Relaxed surfaces of ZnHf4N3 (P63/mmc)

Miller indices refer to the conventional cell with roughly a = 3.2 Å, c = 24.3 Å. A slab's termination, or an adsorbate's site, needn't be the most stable one. Unless it was free, the lattice is the bulk crystal's, which may come from another functional.

A (0001) slab (8 Hf, 6 N and 2 Zn atoms), relaxed in r2SCAN with the first 9 atoms held:
16
Lattice="3.2075 0 0 -1.6037 2.7777 0 0 0 37.0799" pbc="T T F"
Hf 0 1.852 12.713
N 1.604 0.926 13.96
Hf 0 0 15.228
Zn 0 1.852 17.436
Hf 0 0 19.644
N 1.604 0.926 20.912
Hf 0 1.852 22.159
N 0 0 23.508
Hf 1.604 0.926 24.857
Hf 0 0 7.479
N 0 1.852 8.791
Hf 1.604 0.926 10.005
N 0 0 11.357
N 0 1.852 26.103
Hf 0 0 27.4
Zn 1.604 0.926 29.52

A (10-10) slab (32 Hf, 24 N and 8 Zn atoms), relaxed in r2SCAN with the first 40 atoms held:
64
Lattice="3.2075 0 0 0 24.2876 0 0 0 30.7405" pbc="T T F"
Hf 1.604 1.349 12.13
Hf 1.604 10.795 12.13
N 1.604 14.739 12.13
N 1.604 21.692 12.13
N 0 2.596 13.055
N 0 9.548 13.055
Hf 0 13.493 13.055
Zn 0 18.216 13.055
Hf 0 22.939 13.055
N 1.604 0 13.981
Hf 1.604 3.864 13.981
Hf 1.604 8.28 13.981
N 1.604 12.144 13.981
Hf 1.604 16.008 13.981
Hf 1.604 20.423 13.981
Hf 0 1.349 14.907
Zn 0 6.072 14.907
Hf 0 10.795 14.907
N 0 14.739 14.907
N 0 21.692 14.907
N 1.604 2.596 15.833
N 1.604 9.548 15.833
Hf 1.604 13.493 15.833
Zn 1.604 18.216 15.833
Hf 1.604 22.939 15.833
N 0 0 16.759
Hf 0 3.864 16.759
Hf 0 8.28 16.759
N 0 12.144 16.759
Hf 0 16.008 16.759
Hf 0 20.423 16.759
Hf 1.604 1.349 17.685
Zn 1.604 6.072 17.685
Hf 1.604 10.795 17.685
N 1.604 14.739 17.685
N 1.604 21.692 17.685
N 0 2.596 18.611
N 0 9.548 18.611
Hf 0 13.493 18.611
Hf 0 22.939 18.611
Hf 1.604 15.914 8.6
Hf 1.604 20.517 8.6
Zn 0 18.216 8.854
N 0 14.582 9.288
N 0 21.849 9.288
Hf 1.604 13.458 10.373
Hf 1.604 22.973 10.373
Zn 1.604 18.216 10.876
N 0 0.106 11.169
N 0 12.038 11.169
Hf 0 15.965 11.183
Hf 0 20.466 11.183
Hf 1.604 3.821 19.558
Hf 1.604 8.322 19.558
N 1.604 12.25 19.571
N 1.604 24.181 19.571
Zn 0 6.072 19.865
Hf 0 1.315 20.367
Hf 0 10.829 20.367
N 1.604 2.439 21.453
N 1.604 9.705 21.453
Zn 1.604 6.072 21.887
Hf 0 3.77 22.14
Hf 0 8.374 22.14

A (10-11) slab (32 Hf, 24 N and 8 Zn atoms), relaxed in r2SCAN with the first 41 atoms held:
64
Lattice="3.2075 0 0 1.6037 24.446 0 0 0 30.8477" pbc="T T F"
N 3.207 23.499 11.87
N 3.207 8.645 12.035
Hf 3.207 12.563 12.483
N 1.604 20.815 12.495
Hf 1.604 7.279 12.81
Hf 3.207 0.288 12.943
Zn 3.207 17.256 13.02
N 1.604 11.118 13.249
Zn 3.207 4.98 13.479
Hf 3.207 21.949 13.556
Hf 1.604 14.957 13.689
N 1.604 1.422 14.004
Hf 3.207 9.673 14.016
Hf 1.604 19.344 14.19
N 3.207 13.592 14.464
N 1.604 23.183 14.629
N 1.604 8.329 14.794
Hf 3.207 2.577 15.068
Hf 1.604 12.248 15.243
N 3.207 20.499 15.254
Hf 3.207 6.964 15.57
Hf 3.207 24.418 15.703
Zn 1.604 16.94 15.779
N 3.207 10.803 16.009
Zn 1.604 4.665 16.239
Hf 1.604 21.633 16.316
Hf 3.207 14.642 16.448
N 3.207 1.106 16.764
Hf 1.604 9.357 16.776
Hf 3.207 19.029 16.95
N 1.604 13.276 17.224
N 3.207 22.868 17.389
N 3.207 8.013 17.554
Hf 1.604 2.261 17.828
Hf 3.207 11.932 18.002
N 1.604 20.184 18.014
Hf 1.604 6.648 18.33
Hf 1.604 24.103 18.462
N 1.604 10.487 18.769
Zn 3.207 4.349 18.999
Hf 3.207 21.317 19.076
Hf 1.604 15.455 8.329
N 3.207 14.052 8.853
Zn 3.207 17.698 8.864
Hf 1.604 20.002 8.853
N 3.207 21.25 9.679
Hf 1.604 12.821 9.805
N 3.207 11.344 10.486
Hf 3.207 15.21 10.902
Zn 1.604 17.477 10.871
Hf 1.604 22.24 10.884
Hf 1.604 10.064 11.39
Hf 3.207 19.677 11.419
N 1.604 13.854 11.697
Hf 3.207 9.038 19.443
N 1.604 0.758 19.515
N 1.604 22.44 20.167
N 1.604 7.796 20.394
Hf 3.207 1.939 20.596
Hf 3.207 6.425 20.973
Hf 3.207 23.755 21.113
Zn 1.604 4.151 21.621
N 3.207 0.319 22.324
Hf 1.604 1.548 23.087

A (10-12) slab (32 Hf, 24 N and 8 Zn atoms), relaxed in r2SCAN with the first 38 atoms held:
64
Lattice="3.2075 0 0 0 24.9149 0 0 0 30.2623" pbc="T T F"
Hf 0 14.366 11.931
N 0 7.656 12.296
Hf 0 24.165 12.273
N 1.604 12.923 12.551
Hf 1.604 21.329 12.574
Hf 1.604 6.213 12.916
Hf 0 18.671 12.916
Hf 0 11.501 13.175
Zn 0 3.854 13.326
N 1.604 0.259 13.453
N 1.604 9.98 13.777
N 0 22.437 13.777
N 1.604 19.701 14.101
Zn 0 16.105 14.229
Hf 0 8.459 14.379
Hf 0 1.289 14.639
Hf 1.604 13.747 14.639
N 1.604 7.037 15.004
Hf 1.604 23.546 14.981
N 0 12.304 15.259
Hf 0 20.71 15.282
Hf 0 5.594 15.623
Hf 1.604 18.051 15.623
Hf 1.604 10.882 15.883
Zn 1.604 3.235 16.034
N 0 24.555 16.161
N 0 9.361 16.485
N 1.604 21.818 16.485
N 0 19.081 16.809
Zn 1.604 15.486 16.936
Hf 1.604 7.839 17.087
Hf 1.604 0.67 17.347
Hf 0 13.127 17.347
N 0 6.417 17.711
Hf 0 22.926 17.688
N 1.604 11.684 17.966
Hf 1.604 20.09 17.99
Hf 1.604 4.974 18.331
Hf 0 19.963 7.771
N 1.604 21.102 8.662
Zn 0 17.2 8.949
Hf 1.604 14.856 9.331
N 0 13.428 9.76
Hf 0 21.972 9.979
Hf 1.604 19.301 10.196
Hf 1.604 12.086 10.564
N 0 10.524 11.063
N 1.604 23.176 11.069
N 0 20.356 11.405
Zn 1.604 16.737 11.512
Hf 1.604 9.154 11.811
Hf 0 10.187 18.452
Zn 0 2.603 18.75
N 1.604 23.899 18.858
N 1.604 8.816 19.2
N 0 21.079 19.193
Hf 0 7.254 19.698
Hf 0 0.04 20.067
Hf 1.604 22.284 20.283
N 1.604 5.912 20.502
Hf 0 4.485 20.931
Zn 1.604 2.141 21.314
N 0 23.154 21.601
Hf 1.604 24.292 22.491
